Relaxed structures from a DFT study of these cases:
- an O vacancy with added 2 F near the interface of amorphous HfO2 on amorphous In3GaZn2O8
- an O vacancy near the interface of amorphous HfO2 on amorphous In3GaZn2O8

They can include metastable forms and reference structures, such as a clean host or a free molecule. Learned potentials proposed many of the starting structures, and made any amorphous part.

A periodic cell (F2Ga10Hf40In30O159Zn20), relaxed in r2SCAN:
261
Lattice="11 0 0 0 11 0 0 0 26.6804" pbc="T T T"
O 4.364 5.808 0.322
In 1.69 9.332 0.268
O 5.114 0.023 0.517
O 3.445 8.312 0.709
Ga 0.897 4.151 0.761
In 9.816 1.881 1.033
O 10.572 5.486 0.979
Zn 5.112 1.873 1.104
O 0.343 7.898 1.153
O 7.031 5.274 1.42
Zn 6.888 7.337 1.399
O 7.454 9.774 1.414
O 8.817 7.368 1.621
In 9.627 9.409 1.775
In 4.871 9.525 1.945
In 1.973 0.992 1.979
O 0.696 2.671 1.97
O 1.981 5.119 1.991
O 0.736 10.289 1.97
In 3.661 6.558 2.103
Zn 7.251 0.398 2.439
Zn 5.928 4.104 2.437
In 8.902 5.293 2.355
Ga 0.722 6.516 2.402
O 9.261 0.452 2.453
O 3.648 2.191 2.467
O 6.516 2.275 2.482
O 5.402 7.636 2.749
O 9.214 3.232 2.771
O 3.172 10.438 2.955
Zn 3.053 3.841 3.294
O 2.113 7.394 3.281
O 4.632 5.05 3.446
O 5.789 10.691 3.582
O 10.524 5.958 3.692
In 1.55 9.299 3.715
Zn 4.263 0.864 3.879
O 10.243 9.121 3.886
Zn 7.805 2.495 3.97
In 0.034 3.434 4.026
O 7.891 5.624 4.243
O 0.687 1.323 4.309
In 9.965 0.15 4.518
In 5.772 6.578 4.656
In 9.239 7.4 4.667
O 1.894 3.995 4.793
O 8.013 0.7 4.911
O 7.276 8.091 4.897
In 6.639 9.934 5.36
O 3.497 1.355 5.519
O 7.05 3.107 5.67
O 9.783 3.666 5.653
O 3.839 6.933 5.669
O 1.851 9.332 5.771
Ga 8.079 4.67 5.87
In 2.618 5.292 6.243
In 1.536 1.152 6.258
O 6.305 5.513 6.369
O 4.748 9.72 6.367
O 10.648 0.038 6.532
Ga 3.354 8.482 6.531
O 9.896 7.94 6.558
Ga 4.258 0.425 6.932
In 7.635 1.444 6.936
Zn 5.495 3.594 6.88
Zn 0.314 9.173 6.985
O 7.488 10.373 7.213
O 5.579 1.58 7.424
O 3.824 4.243 7.514
O 8.807 5.318 7.466
O 1.004 5.535 7.477
In 10.569 3.981 7.68
O 2.727 0.305 7.917
O 0.843 2.26 7.936
Ga 9.132 7.061 7.941
O 9.068 2.325 8.089
Zn 6.353 6.065 8.18
O 2.832 8.089 8.261
In 10.296 0.571 8.572
O 7.522 7.567 8.745
O 6.331 4.077 8.808
O 0.491 9.757 8.867
Zn 1.457 6.721 8.979
In 7.024 9.688 9.101
O 10.398 7.018 9.287
Zn 5.424 1.315 9.439
Zn 2.121 1.936 9.366
In 2.63 9.792 9.522
In 4.311 4.453 9.569
O 4.972 10.38 9.59
O 7.288 1.185 9.728
O 9.05 10.021 9.742
In 8.009 3.344 9.763
O 10.039 4.232 9.805
O 5.266 6.425 9.827
O 3.981 2.433 9.89
O 2.641 5.636 10.233
Ga 10.503 8.788 10.258
O 10.425 1.196 10.525
O 2.306 0.447 10.745
O 1.324 8 10.705
Ga 9.791 5.898 10.78
In 7.002 7.06 11.003
In 3.748 7.187 11.104
O 1.647 2.951 11.195
O 7.995 5.25 11.167
O 6.649 9.093 11.171
In 8.533 0.55 11.275
O 9.154 7.649 11.339
In 10.599 3.026 11.6
O 3.533 9.15 11.574
Ga 5.144 10.115 11.565
Zn 0.756 0.369 11.848
O 8.488 2.683 11.78
In 3.556 1.908 11.935
O 4.058 4.066 12.088
In 2.026 4.78 12.107
O 10.795 9.679 12.077
O 5.431 0.882 12.234
O 10.862 5.235 12.178
O 5.384 6.766 12.539
In 1.333 8.331 12.781
Zn 8.051 4.211 12.906
In 9.125 8.773 13.113
O 8.08 10.683 13.074
O 10.799 1.488 13.153
O 2.578 6.579 13.184
Ga 4.976 5.105 13.259
O 2.608 0.972 13.571
O 5.196 9.826 13.641
O 6.405 4.132 13.814
O 1.214 3.907 13.947
O 10.707 7.495 13.881
Zn 5.863 8.031 14.003
O 7.716 7.68 14.086
Hf 6.349 0.401 14.214
Zn 3.377 10.333 14.318
O 9.205 4.567 14.417
Hf 10.97 5.578 14.378
Zn 9.761 0.696 14.688
Hf 1.168 2.011 14.676
O 2.231 8.753 14.666
O 4.302 5.29 14.993
O 5.217 1.941 15.083
Hf 3.126 6.979 15.35
O 8.051 0.479 15.418
O 0.459 10.912 15.37
Zn 8.276 6.719 15.605
O 10.439 2.408 15.677
O 4.887 7.957 15.691
Hf 5.816 3.922 15.777
O 1.485 5.882 15.833
O 5.8 10.703 16.116
O 2.472 2.384 16.19
O 9.997 5.957 16.25
O 3.091 10.698 16.273
O 7.476 2.842 16.402
Hf 9.269 3.859 16.437
O 6.912 5.482 16.427
Hf 1.347 9.712 16.662
Hf 4.3 1.197 16.776
O 7.641 7.968 17.06
Hf 5.806 8.931 17.213
Hf 7.788 0.956 17.334
O 2.474 7.814 17.267
O 4.628 3.479 17.354
O 10.786 8.29 17.385
O 0.145 4.13 17.586
Hf 0.647 6.422 17.654
O 9.472 10.698 17.661
Hf 2.025 3.339 17.874
O 5.875 1.258 18.198
O 9.257 2.109 18.226
O 8.652 4.675 18.214
Hf 9.035 8.821 18.349
Hf 7.075 6.002 18.402
O 5.316 7.357 18.455
O 4.493 9.886 18.537
O 7.22 10.063 18.529
O 1.293 10.666 18.459
O 3.347 1.879 18.621
O 2.194 5.185 18.722
O 0.907 2.148 19.087
Hf 10.495 0.578 19.21
Hf 5.191 2.932 19.371
Hf 10.066 3.701 19.437
Hf 3.633 8.157 19.411
O 6.142 4.686 19.473
O 10.694 5.891 19.512
O 8.343 7.195 19.498
O 1.521 7.741 19.758
Hf 2.496 0.666 20.044
O 10.017 9.501 20.005
Hf 5.93 10.763 20.043
O 6.811 2.186 20.311
Hf 1.537 5.803 20.643
O 4.478 1.049 20.679
O 9.863 1.945 20.671
O 8.719 4.519 20.746
O 3.643 6.544 20.656
O 2.721 9.724 20.754
O 5.09 9.075 20.928
O 0.652 0.201 20.998
O 0.502 4.002 21.026
O 4.461 3.679 21.178
Hf 9.307 6.359 21.176
Hf 0.708 9.091 21.211
O 7.327 10.669 21.427
O 2.312 1.975 21.646
Hf 7.236 3.515 21.703
O 0.118 7.016 21.88
Hf 0.351 2.154 22.045
O 7.994 7.612 22.074
Hf 4.389 5.537 22.272
O 6.413 5.289 22.376
O 2.242 5.648 22.549
Hf 3.894 9.184 22.601
Hf 4.119 2.163 22.651
Hf 8.188 9.495 22.663
O 1.958 8.584 22.845
O 10.212 9.43 22.809
O 8.683 2.871 22.951
O 4.237 0.08 23.122
O 6.156 2.338 23.11
O 8.979 5.532 23.14
O 4.698 7.392 23.278
O 4.027 4.063 23.64
O 0.704 0.629 23.745
O 0.461 3.259 23.774
Hf 7.3 6.572 23.817
Hf 1.317 6.879 23.841
O 7.17 8.614 24.254
O 8.507 10.783 24.282
Hf 7.596 1.764 24.437
Hf 9.71 4.125 24.462
O 3.184 1.857 24.55
F 9.667 1.806 24.743
Hf 10.48 10.299 24.703
O 10.914 5.892 24.934
O 3.788 9.267 24.861
O 6.176 0.34 24.99
O 5.735 5.819 24.971
O 2.779 6.337 25.074
O 0.556 8.536 25.238
Hf 4.152 0.187 25.27
Hf 1.155 1.91 25.271
O 7.964 3.518 25.389
Hf 3.866 4.357 25.615
O 8.357 6.305 25.576
Hf 4.47 7.42 25.567
Hf 7.24 9.861 26.025
O 9.257 9.159 26.208
O 10.96 0.495 26.329
O 10.654 3.244 26.297
O 2.198 3.516 26.29
Zn 6.76 4.707 26.284
O 5.262 3.206 26.43
Hf 10.021 7.116 26.354
O 2.462 0.368 26.553
F 8.034 1.04 26.62
O 6.028 8.303 26.588

A periodic cell (F2Ga10Hf40In30O159Zn20), relaxed in r2SCAN:
261
Lattice="11 0 0 0 11 0 0 0 26.6804" pbc="T T T"
F 8.011 0.977 0.062
In 1.745 9.131 0.141
O 4.35 5.684 0.299
O 4.316 0.276 0.707
O 3.574 8.27 0.661
Ga 0.904 4.074 0.786
O 10.572 5.417 0.973
O 0.301 7.815 0.965
In 9.801 1.839 1.061
Zn 5.121 1.975 1.123
O 6.857 9.79 1.181
Zn 6.811 7.338 1.341
O 8.758 7.435 1.448
O 6.991 5.271 1.472
In 2.223 0.893 1.701
In 9.857 9.364 1.797
O 0.877 10.234 1.842
O 0.746 2.495 1.892
O 1.97 5.063 2.012
In 4.833 9.6 1.975
In 3.671 6.504 2.071
Zn 7.225 0.342 2.324
In 8.906 5.308 2.299
Ga 0.688 6.483 2.28
O 9.193 0.3 2.442
O 6.571 2.294 2.433
O 3.665 2.254 2.518
Zn 5.963 4.112 2.59
O 5.383 7.637 2.703
O 9.247 3.201 2.758
O 2.08 7.425 3.109
O 3.184 10.451 3.077
Zn 3.018 3.847 3.34
O 4.614 5.066 3.499
O 10.482 6.055 3.622
O 5.803 10.77 3.595
In 1.586 9.301 3.724
Zn 4.25 0.925 3.917
O 10.324 9.113 3.894
Zn 7.815 2.457 3.964
In 0.035 3.366 4.014
O 7.878 5.634 4.21
O 0.606 1.323 4.378
In 9.937 0.115 4.557
In 5.771 6.621 4.637
In 9.24 7.403 4.681
O 1.845 4.016 4.818
O 7.288 8.147 4.821
O 8.02 0.724 4.949
In 6.628 9.97 5.362
O 3.471 1.397 5.556
O 9.781 3.717 5.63
O 3.818 6.969 5.64
O 7.038 3.128 5.65
Ga 8.076 4.69 5.846
O 1.836 9.307 5.789
In 2.606 5.323 6.24
In 1.51 1.153 6.281
O 6.312 5.56 6.352
O 4.739 9.746 6.369
O 10.629 0.014 6.571
O 9.871 7.964 6.566
Ga 3.354 8.5 6.55
Ga 4.244 0.449 6.948
Zn 5.491 3.625 6.865
In 7.618 1.472 6.96
Zn 0.314 9.167 7.016
O 7.466 10.393 7.221
O 5.563 1.611 7.427
O 3.832 4.293 7.505
O 8.797 5.334 7.457
O 0.997 5.565 7.481
In 10.565 4.003 7.667
O 2.712 0.308 7.931
O 0.832 2.278 7.95
Ga 9.124 7.071 7.951
O 9.07 2.353 8.083
Zn 6.344 6.084 8.174
O 2.842 8.102 8.283
In 10.284 0.585 8.586
O 6.328 4.102 8.797
O 7.515 7.583 8.751
O 0.49 9.768 8.893
Zn 1.454 6.738 8.991
In 7.015 9.701 9.107
O 10.396 7.04 9.291
Zn 5.418 1.344 9.446
Zn 2.105 1.958 9.383
In 2.624 9.81 9.541
In 4.305 4.477 9.565
O 4.97 10.409 9.595
O 7.286 1.224 9.712
O 9.039 10.043 9.749
In 8.011 3.381 9.756
O 10.04 4.259 9.804
O 5.261 6.444 9.827
O 3.971 2.46 9.89
O 2.636 5.654 10.24
Ga 10.498 8.807 10.274
O 10.421 1.217 10.534
O 1.324 8.011 10.725
O 2.304 0.471 10.759
Ga 9.793 5.922 10.786
In 6.997 7.078 11.005
In 3.743 7.208 11.106
O 1.641 2.976 11.204
O 7.994 5.274 11.167
O 6.633 9.106 11.175
In 8.518 0.584 11.269
O 9.155 7.674 11.342
In 10.593 3.05 11.604
O 3.535 9.171 11.587
Ga 5.14 10.145 11.569
O 8.483 2.712 11.775
Zn 0.754 0.398 11.865
In 3.552 1.937 11.943
O 4.047 4.089 12.096
In 2.02 4.805 12.119
O 10.799 9.703 12.088
O 5.428 0.91 12.23
O 10.858 5.256 12.187
O 5.379 6.779 12.539
In 1.334 8.355 12.8
Zn 8.042 4.234 12.907
In 9.121 8.808 13.113
O 8.057 10.706 13.052
O 10.801 1.522 13.164
O 2.58 6.604 13.199
Ga 4.973 5.121 13.268
O 2.599 1.01 13.58
O 5.193 9.868 13.666
O 6.39 4.117 13.799
O 10.7 7.52 13.888
O 1.214 3.94 13.966
Zn 5.859 8.063 13.982
O 7.71 7.704 14.068
Hf 6.35 0.434 14.222
Zn 3.372 10.381 14.341
O 9.19 4.606 14.417
Hf 10.966 5.604 14.39
Zn 9.768 0.729 14.69
Hf 1.17 2.044 14.699
O 2.235 8.783 14.683
O 4.305 5.308 15.006
O 5.191 1.947 15.088
O 8.067 0.451 15.404
Hf 3.133 7.002 15.357
O 0.473 10.954 15.378
Zn 8.276 6.721 15.567
O 10.419 2.437 15.679
O 4.894 7.987 15.67
Hf 5.809 3.911 15.772
O 1.479 5.928 15.841
O 2.452 2.396 16.232
O 5.833 10.769 16.165
O 9.99 5.968 16.264
O 3.105 10.735 16.292
O 7.474 2.819 16.381
Hf 9.242 3.881 16.437
O 6.941 5.462 16.388
Hf 1.355 9.747 16.666
Hf 4.332 1.219 16.841
O 7.641 7.946 17.048
Hf 5.812 8.947 17.201
Hf 7.788 0.934 17.326
O 4.65 3.424 17.348
O 2.509 7.843 17.294
O 10.801 8.304 17.36
O 0.131 4.131 17.596
Hf 0.64 6.433 17.665
O 9.487 10.701 17.656
Hf 2.014 3.33 17.92
O 8.62 4.668 18.226
O 5.937 1.282 18.305
O 9.227 2.094 18.263
Hf 9.046 8.825 18.325
Hf 7.065 6.039 18.355
O 5.307 7.397 18.427
O 4.502 9.913 18.532
O 7.226 10.042 18.487
O 1.293 10.685 18.464
O 3.358 1.89 18.673
O 2.179 5.201 18.716
O 0.876 2.148 19.114
Hf 10.478 0.574 19.235
Hf 5.236 3 19.432
Hf 10.05 3.697 19.434
O 5.99 4.815 19.36
Hf 3.594 8.159 19.368
O 10.659 5.896 19.51
O 8.327 7.217 19.507
O 1.485 7.732 19.74
O 10.041 9.477 19.968
Hf 5.926 10.713 20.032
Hf 2.505 0.657 20.069
O 6.813 2.398 20.507
Hf 1.518 5.8 20.636
O 3.633 6.585 20.642
O 4.516 1.021 20.727
O 9.812 1.963 20.725
O 2.739 9.71 20.733
O 8.714 4.508 20.751
O 5.123 9.059 20.927
O 0.645 0.196 20.984
O 0.495 4.007 21.016
O 4.267 3.673 21.106
Hf 9.259 6.364 21.149
Hf 0.716 9.098 21.206
O 7.477 10.624 21.258
O 2.288 1.92 21.696
O 0.065 7.008 21.89
Hf 7.491 3.456 21.98
Hf 0.315 2.162 22.069
O 7.914 7.561 22.128
Hf 4.407 5.478 22.187
O 6.417 5.155 22.384
O 2.247 5.643 22.517
Hf 4.112 2.138 22.623
Hf 3.975 9.123 22.622
Hf 8.197 9.475 22.612
O 10.206 9.524 22.72
O 2.002 8.549 22.812
O 4.206 0.047 23.147
O 8.846 5.339 23.111
O 6.15 2.3 23.258
O 8.8 2.613 23.347
O 4.728 7.284 23.302
O 3.99 4.034 23.57
O 0.527 0.706 23.685
F 6.404 9.268 23.688
O 0.375 3.282 23.801
Hf 1.313 6.858 23.804
Hf 7.344 6.476 23.901
O 8.446 10.861 24.286
O 3.189 1.876 24.544
O 8.496 8.153 24.612
Hf 7.4 1.703 24.697
Hf 9.653 4.188 24.657
Hf 10.434 10.289 24.669
O 5.735 5.623 24.943
O 10.853 5.963 24.88
O 3.764 9.172 24.868
O 2.741 6.263 25.062
O 0.486 8.547 25.136
Hf 1.106 1.947 25.226
Hf 4.024 0.138 25.263
O 6.066 0.225 25.358
Hf 3.904 4.231 25.549
Hf 4.458 7.289 25.517
O 8.411 5.802 25.616
O 8.067 3.294 25.666
Hf 7.34 9.659 25.872
O 10.655 0.735 26.104
O 6.284 7.962 26.149
O 2.109 0.174 26.183
O 5.361 3.051 26.245
Hf 9.814 7.24 26.156
O 10.652 3.22 26.253
O 2.229 3.444 26.326
Zn 6.773 4.61 26.35
O 9.352 9.441 26.452

A periodic cell (F2Ga10Hf40In30O159Zn20, charge +2), relaxed in r2SCAN:
261
Lattice="11 0 0 0 11 0 0 0 26.6804" pbc="T T T"
F 7.835 0.816 0.1
O 4.968 0.292 0.191
In 1.761 9.152 0.216
O 4.381 5.634 0.293
O 3.627 8.276 0.662
Ga 0.983 4.131 0.756
In 9.623 2.001 0.948
O 10.605 5.444 0.967
O 0.33 7.815 0.987
Zn 5.088 2.146 1.077
O 6.91 9.662 1.253
Zn 6.835 7.284 1.359
O 8.782 7.411 1.441
O 7.007 5.245 1.503
In 9.816 9.364 1.843
O 0.615 2.646 1.915
O 0.82 10.19 1.907
In 1.877 0.981 1.994
O 2.008 5.058 2.036
In 4.91 9.463 2.012
In 3.707 6.433 2.076
In 8.937 5.323 2.31
Ga 0.72 6.487 2.304
Zn 7.252 0.297 2.364
O 9.209 0.361 2.393
O 3.614 2.175 2.365
O 6.47 2.237 2.477
O 9.16 3.216 2.736
Zn 6.072 4.114 2.713
O 5.406 7.536 2.731
O 3.229 10.452 2.845
O 2.136 7.426 3.085
Zn 3.068 3.78 3.349
O 4.623 4.995 3.527
O 10.522 6.027 3.642
O 5.817 10.685 3.576
In 1.639 9.285 3.723
Zn 4.307 0.886 3.815
O 10.316 9.098 3.906
Zn 7.82 2.42 3.972
In 0.026 3.383 3.973
O 0.736 1.245 4.204
O 7.892 5.606 4.205
In 9.978 0.128 4.519
In 5.781 6.594 4.683
In 9.266 7.381 4.72
O 1.876 3.905 4.822
O 7.306 8.114 4.804
O 8.04 0.686 4.926
O 3.52 1.341 5.448
In 6.674 9.934 5.38
O 7.053 3.102 5.642
O 9.799 3.64 5.6
O 3.829 6.931 5.635
Ga 8.095 4.657 5.837
O 1.886 9.287 5.755
In 1.564 1.228 6.222
In 2.623 5.272 6.237
O 4.766 9.713 6.332
O 6.338 5.525 6.364
O 10.709 0.08 6.504
O 9.895 8.009 6.573
Ga 3.385 8.467 6.551
Ga 4.266 0.423 6.892
Zn 5.512 3.603 6.884
In 7.637 1.454 6.97
Zn 0.355 9.205 6.985
O 7.509 10.378 7.219
O 5.575 1.585 7.394
O 8.866 5.358 7.384
O 1.01 5.572 7.447
O 3.84 4.254 7.51
In 10.586 4.007 7.662
O 2.732 0.32 7.866
O 0.875 2.303 7.91
Ga 9.153 7.086 7.947
O 9.099 2.354 8.065
Zn 6.369 6.076 8.182
O 2.857 8.106 8.276
In 10.33 0.599 8.559
O 7.537 7.574 8.737
O 6.35 4.095 8.785
O 0.513 9.784 8.859
Zn 1.464 6.738 8.978
In 7.039 9.695 9.108
O 10.421 7.042 9.284
Zn 5.425 1.33 9.424
Zn 2.128 1.98 9.367
In 2.647 9.832 9.514
In 4.322 4.475 9.576
O 4.979 10.398 9.573
O 7.301 1.215 9.677
O 9.069 10.047 9.728
In 8.026 3.374 9.753
O 10.046 4.269 9.785
O 5.277 6.439 9.818
O 3.994 2.457 9.882
O 2.645 5.664 10.231
Ga 10.521 8.818 10.262
O 10.444 1.226 10.51
O 2.313 0.484 10.732
O 1.333 8.028 10.716
Ga 9.802 5.93 10.782
In 7.007 7.078 11.012
In 3.752 7.226 11.074
In 8.541 0.585 11.244
O 1.657 2.988 11.188
O 8.006 5.275 11.159
O 6.644 9.108 11.168
O 9.165 7.681 11.33
In 10.609 3.057 11.584
O 3.542 9.181 11.577
Ga 5.148 10.147 11.556
O 8.498 2.708 11.759
Zn 0.769 0.407 11.854
In 3.561 1.938 11.936
O 4.055 4.097 12.077
In 2.029 4.815 12.114
O 10.807 9.715 12.083
O 5.436 0.908 12.217
O 10.865 5.258 12.182
O 5.373 6.786 12.527
In 1.333 8.36 12.797
Zn 8.058 4.23 12.894
O 8.066 10.721 13.033
In 9.123 8.816 13.102
O 10.809 1.538 13.152
Ga 4.987 5.122 13.249
O 2.567 6.608 13.219
O 2.596 1.017 13.576
O 5.19 9.871 13.666
O 6.401 4.113 13.779
O 10.697 7.522 13.89
O 1.219 3.952 13.965
Zn 5.852 8.065 13.974
O 7.705 7.717 14.061
Hf 6.355 0.428 14.204
Zn 3.368 10.382 14.339
O 9.182 4.629 14.419
Hf 10.965 5.607 14.388
Zn 9.751 0.758 14.656
Hf 1.166 2.056 14.694
O 2.219 8.786 14.701
O 4.317 5.3 14.992
O 5.19 1.942 15.071
Hf 3.129 6.979 15.336
O 8.07 0.421 15.396
O 0.458 10.979 15.373
Zn 8.269 6.716 15.547
O 10.406 2.457 15.68
Hf 5.821 3.898 15.745
O 4.877 7.986 15.661
O 1.47 5.93 15.864
O 2.44 2.417 16.243
O 5.83 10.77 16.17
O 9.979 5.963 16.283
O 3.09 10.744 16.299
O 7.481 2.795 16.374
Hf 9.222 3.894 16.438
O 6.97 5.43 16.386
Hf 1.328 9.754 16.628
Hf 4.33 1.228 16.822
O 7.622 7.922 17.053
Hf 5.802 8.939 17.189
Hf 7.783 0.91 17.312
O 4.691 3.41 17.342
O 2.514 7.831 17.317
O 10.791 8.293 17.353
O 0.091 4.117 17.635
Hf 0.608 6.421 17.672
O 9.487 10.677 17.659
Hf 1.963 3.308 17.939
O 5.934 1.27 18.305
O 9.192 2.048 18.331
O 8.586 4.632 18.261
Hf 9.032 8.803 18.315
Hf 7.042 6.023 18.353
O 5.275 7.367 18.397
O 7.221 10.025 18.481
O 1.277 10.654 18.463
O 4.487 9.88 18.552
O 3.346 1.892 18.67
O 2.159 5.185 18.735
O 0.841 2.106 19.135
Hf 3.525 8.115 19.245
Hf 10.449 0.537 19.258
Hf 5.229 2.991 19.402
O 5.971 4.818 19.403
Hf 10.007 3.667 19.462
O 10.616 5.865 19.548
O 8.29 7.2 19.521
O 1.413 7.696 19.715
Hf 2.512 0.588 20.015
O 10.017 9.45 19.976
Hf 5.951 10.712 20.026
O 6.769 2.372 20.546
Hf 1.48 5.78 20.634
O 4.513 0.995 20.709
O 3.606 6.642 20.661
O 2.749 9.629 20.692
O 9.797 1.935 20.811
O 8.707 4.476 20.821
O 0.663 0.149 20.988
O 0.514 3.969 21.013
O 5.219 9.089 20.98
O 4.242 3.66 21.085
Hf 9.224 6.365 21.163
Hf 0.69 9.059 21.183
O 7.518 10.67 21.251
O 2.315 1.871 21.639
O 0.032 7.004 21.916
Hf 0.38 2.13 22.032
Hf 7.452 3.426 22.004
Hf 4.401 5.461 22.127
O 7.878 7.596 22.175
O 6.412 5.124 22.396
O 2.247 5.628 22.514
Hf 3.957 9.039 22.521
Hf 4.118 2.112 22.56
Hf 8.116 9.526 22.646
O 1.962 8.521 22.778
O 10.114 9.578 22.761
O 8.867 5.381 23.143
O 4.161 10.965 23.097
O 6.101 2.2 23.327
O 4.77 7.26 23.308
O 4 4.013 23.536
O 8.61 2.727 23.58
O 0.588 0.652 23.742
O 0.307 3.229 23.77
Hf 1.341 6.85 23.797
Hf 7.345 6.464 23.898
F 6.379 9.36 23.854
O 3.108 1.834 24.447
O 8.305 10.914 24.399
Hf 9.663 4.211 24.711
O 8.492 8.135 24.685
Hf 10.399 10.303 24.683
O 3.605 9.078 24.837
Hf 7.306 1.814 24.885
O 10.883 5.971 24.891
O 5.764 5.569 24.955
O 2.778 6.183 25.05
Hf 3.787 0.043 25.105
Hf 1.098 1.983 25.234
O 0.501 8.597 25.17
Hf 3.971 4.222 25.497
Hf 4.456 7.264 25.508
O 5.812 0.108 25.648
O 8.427 5.754 25.636
Hf 7.415 9.553 25.928
O 8.265 3.176 26.039
O 10.632 0.793 26.125
O 5.529 2.955 26.069
O 10.779 3.303 26.219
Hf 9.874 7.222 26.194
O 6.275 7.906 26.172
O 2.329 3.416 26.341
O 2.219 0.248 26.424
Zn 6.848 4.63 26.38
O 9.385 9.432 26.49
